Relaxed structures: Mg0.1875Cd0.0625Zn0.75O/Mg0.3125Cd0.0625Zn0.625O on In0.3125Ga0.6875N(0001)

Each layer is strained to the substrate's lattice, and an alloy is one quasirandom cell.

Bulk Mg0.1875Cd0.0625Zn0.75O, strained in its (0001) plane (1 Cd, 3 Mg, 16 O and 12 Zn atoms), relaxed in r2SCAN+rVV10:
32
Lattice="6.59 0 0 -3.295 5.7071 0 0 0 10.3074" pbc="T T T"
O 1.647 1.093 0.598
O 0.125 3.739 0.603
O 3.168 3.737 0.601
O 4.961 0.962 0.678
Mg 0.013 1.912 1.246
Zn 3.302 1.894 1.251
Cd -1.645 4.76 1.259
Zn 1.643 4.772 1.266
O 0.005 1.899 3.232
O 3.29 1.893 3.254
O 1.646 4.748 3.273
O -1.649 4.75 3.458
Zn 4.947 0.957 3.831
Zn 1.64 0.973 3.889
Zn 0.014 3.773 3.886
Zn 3.278 3.776 3.88
O 4.942 0.943 5.817
O 1.643 0.959 5.87
O 0.01 3.797 5.867
O 3.28 3.8 5.863
Zn -0.018 1.899 6.421
Zn 3.308 1.9 6.409
Zn -1.65 4.745 6.406
Mg 1.645 4.759 6.392
O -0.024 1.894 8.403
O 3.319 1.895 8.388
O -1.65 4.756 8.415
O 1.646 4.793 8.356
Zn 1.654 0.979 8.93
Zn 0.034 3.807 8.936
Zn 3.257 3.799 8.933
Mg 4.938 0.95 8.999

Bulk Mg0.3125Cd0.0625Zn0.625O, strained in its (0001) plane (1 Cd, 5 Mg, 16 O and 10 Zn atoms), relaxed in r2SCAN+rVV10:
32
Lattice="6.59 0 0 -3.295 5.7071 0 0 0 10.2845" pbc="T T T"
O 4.951 0.957 0.649
O 1.636 0.939 0.662
O -0.017 3.811 0.664
O 3.311 3.82 0.662
Mg 0.007 1.913 1.206
Zn 3.286 1.901 1.186
Zn 1.64 4.755 1.2
Zn -1.641 4.766 1.264
O 0.102 1.967 3.165
O 3.167 1.975 3.159
O 1.643 4.632 3.179
O -1.647 4.761 3.276
Zn 1.64 0.964 3.83
Zn 0.002 3.799 3.831
Zn 3.291 3.804 3.822
Cd 4.921 0.965 3.867
O 1.648 0.951 5.828
O 0.012 3.796 5.827
O 3.299 3.805 5.822
O 4.964 0.939 6.066
Mg 0.038 1.924 6.443
Zn 3.276 1.916 6.44
Mg -1.632 4.748 6.36
Mg 1.65 4.71 6.43
O -1.647 4.753 8.34
O 0.004 1.904 8.42
O 3.288 1.903 8.428
O 1.647 4.74 8.399
Mg 4.94 0.938 8.937
Zn 1.647 0.933 8.969
Zn -0.008 3.813 8.972
Zn 3.302 3.811 8.967

A superlattice of the two layers (4 Cd, 10 Mg, 48 O and 34 Zn atoms), relaxed in r2SCAN:
96
Lattice="6.59 0 0 -3.295 5.7071 0 0 0 30.8879" pbc="T T T"
O 1.625 1.09 0.605
O 0.11 3.713 0.609
O 3.154 3.724 0.603
O 4.948 0.951 0.927
Mg 0.024 1.913 1.324
Zn 3.255 1.9 1.313
Zn 1.626 4.719 1.322
Cd -1.657 4.75 1.261
O 0.023 1.908 3.292
O 3.277 1.903 3.309
O 1.645 4.73 3.325
O -1.647 4.752 3.464
Zn 4.949 0.955 3.83
Zn 1.644 0.962 3.937
Zn 0.006 3.781 3.935
Zn 3.288 3.785 3.923
O 4.949 0.941 5.826
O 1.648 0.956 5.91
O 0.013 3.806 5.909
O 3.287 3.808 5.901
Zn -0.018 1.9 6.44
Zn 3.321 1.9 6.418
Mg 1.651 4.767 6.412
Zn -1.646 4.748 6.453
O -0.025 1.898 8.416
O 3.328 1.9 8.395
O 1.65 4.806 8.368
O -1.643 4.765 8.454
Zn 1.659 0.998 8.939
Zn 0.045 3.808 8.945
Zn 3.258 3.804 8.933
Mg 4.94 0.958 9.005
O 1.647 1.112 10.915
O 0.137 3.736 10.917
O 3.166 3.741 10.905
O 4.971 0.977 10.982
Cd -1.641 4.766 11.525
Mg 0.016 1.919 11.57
Zn 3.31 1.901 11.554
Zn 1.648 4.786 11.558
O 0.011 1.913 13.552
O 3.31 1.91 13.556
O 1.658 4.771 13.557
O -1.637 4.763 13.723
Zn 4.954 0.96 14.147
Zn 1.663 0.976 14.159
Zn 0.029 3.81 14.166
Zn 3.288 3.806 14.157
O 1.642 0.958 16.133
O 4.962 0.963 16.146
O 0.004 3.803 16.14
O 3.3 3.814 16.135
Mg 0.022 1.918 16.684
Zn 3.289 1.905 16.666
Zn -1.637 4.765 16.694
Zn 1.645 4.754 16.688
O 0.106 1.967 18.63
O 3.17 1.972 18.631
O 1.643 4.635 18.657
O -1.646 4.758 18.715
Zn 1.641 0.955 19.286
Cd 4.928 0.969 19.336
Zn -0.003 3.799 19.292
Zn 3.297 3.805 19.278
O 1.635 0.944 21.278
O 0.005 3.792 21.284
O 3.294 3.807 21.272
O 4.961 0.938 21.529
Mg -1.639 4.744 21.806
Mg 0.033 1.921 21.9
Zn 3.263 1.915 21.883
Mg 1.644 4.709 21.878
O -1.651 4.748 23.773
O 1.643 4.738 23.836
O 0.001 1.9 23.863
O 3.28 1.9 23.863
Zn 1.643 0.924 24.406
Mg 4.933 0.938 24.355
Zn -0.013 3.812 24.408
Zn 3.299 3.809 24.401
O 4.952 0.955 26.335
O 1.635 0.928 26.378
O -0.023 3.804 26.378
O 3.312 3.815 26.374
Mg 0.002 1.903 26.895
Zn 3.292 1.892 26.884
Zn 1.638 4.758 26.887
Zn -1.644 4.756 26.993
O 0.075 1.947 28.844
O 3.181 1.952 28.852
O 1.63 4.634 28.854
O -1.66 4.749 29.008
Zn 1.628 0.974 29.51
Zn 0.009 3.777 29.513
Zn 3.257 3.785 29.505
Cd 4.92 0.94 29.609

A superlattice of the two layers (3 Cd, 12 Mg, 48 O and 33 Zn atoms), relaxed in r2SCAN:
96
Lattice="6.59 0 0 -3.295 5.7071 0 0 0 30.8879" pbc="T T T"
O 0.018 1.911 0.707
O 3.284 1.907 0.724
O 1.648 4.738 0.725
O -1.644 4.758 0.655
Zn 1.645 0.935 1.288
Zn 4.95 0.956 1.25
Zn -0.019 3.807 1.29
Zn 3.318 3.811 1.28
O 4.944 0.941 3.24
O 1.645 0.941 3.27
O -0.002 3.81 3.269
O 3.297 3.813 3.262
Zn -0.012 1.902 3.816
Zn 3.306 1.904 3.8
Mg 1.648 4.756 3.784
Zn -1.648 4.746 3.853
O 1.646 4.791 5.749
O -0.027 1.894 5.802
O 3.315 1.897 5.784
O -1.649 4.757 5.853
Zn 1.651 0.989 6.343
Zn 0.041 3.801 6.345
Zn 3.25 3.797 6.341
Mg 4.933 0.948 6.387
O 1.642 1.102 8.32
O 0.131 3.73 8.322
O 3.161 3.734 8.317
O 4.961 0.963 8.376
Cd -1.644 4.758 8.944
Mg 0.006 1.908 8.968
Zn 3.305 1.892 8.968
Zn 1.642 4.777 8.98
O 0 1.896 10.951
O 3.299 1.893 10.975
O 1.647 4.755 10.99
O -1.646 4.75 11.145
Zn 1.643 0.965 11.586
Zn 4.949 0.955 11.574
Zn 0.012 3.779 11.59
Zn 3.285 3.784 11.583
O 1.645 0.944 13.566
O 4.944 0.933 13.578
O 0.007 3.803 13.569
O 3.288 3.806 13.566
Zn 0.003 1.907 14.124
Zn 3.291 1.908 14.112
Zn -1.648 4.743 14.128
Mg 1.647 4.732 14.125
O 0.108 1.966 16.098
O 3.17 1.973 16.082
O 1.644 4.63 16.077
O -1.647 4.753 16.161
Zn 1.646 0.948 16.74
Zn 0.003 3.806 16.747
Zn 3.29 3.807 16.739
Cd 4.926 0.957 16.781
O 1.639 0.945 18.739
O 0.009 3.796 18.744
O 3.294 3.811 18.736
O 4.962 0.939 18.975
Zn 3.269 1.916 19.34
Mg -1.636 4.746 19.272
Mg 1.645 4.714 19.347
Mg 0.033 1.922 19.358
O -1.647 4.75 21.243
O 0.001 1.901 21.327
O 3.289 1.902 21.329
O 1.646 4.746 21.309
Mg 4.938 0.941 21.847
Zn 1.648 0.93 21.87
Zn -0.008 3.812 21.878
Zn 3.302 3.812 21.87
O 1.64 0.933 23.848
O 4.959 0.96 23.838
O 3.315 3.82 23.848
O -0.015 3.808 23.853
Mg 0.02 1.913 24.39
Zn 3.289 1.901 24.372
Zn 1.643 4.753 24.388
Zn -1.639 4.76 24.465
O 0.107 1.969 26.346
O 3.164 1.976 26.346
O 1.642 4.622 26.365
O -1.647 4.756 26.477
Zn 1.639 0.963 27.025
Cd 4.925 0.96 27.034
Zn 0.004 3.794 27.038
Zn 3.287 3.801 27.025
O 1.635 0.949 29.023
O 0.007 3.8 29.037
O 3.289 3.814 29.027
O 4.956 0.94 29.226
Mg 0.021 1.919 29.63
Zn 3.274 1.912 29.622
Mg 1.642 4.726 29.641
Mg -1.639 4.751 29.56
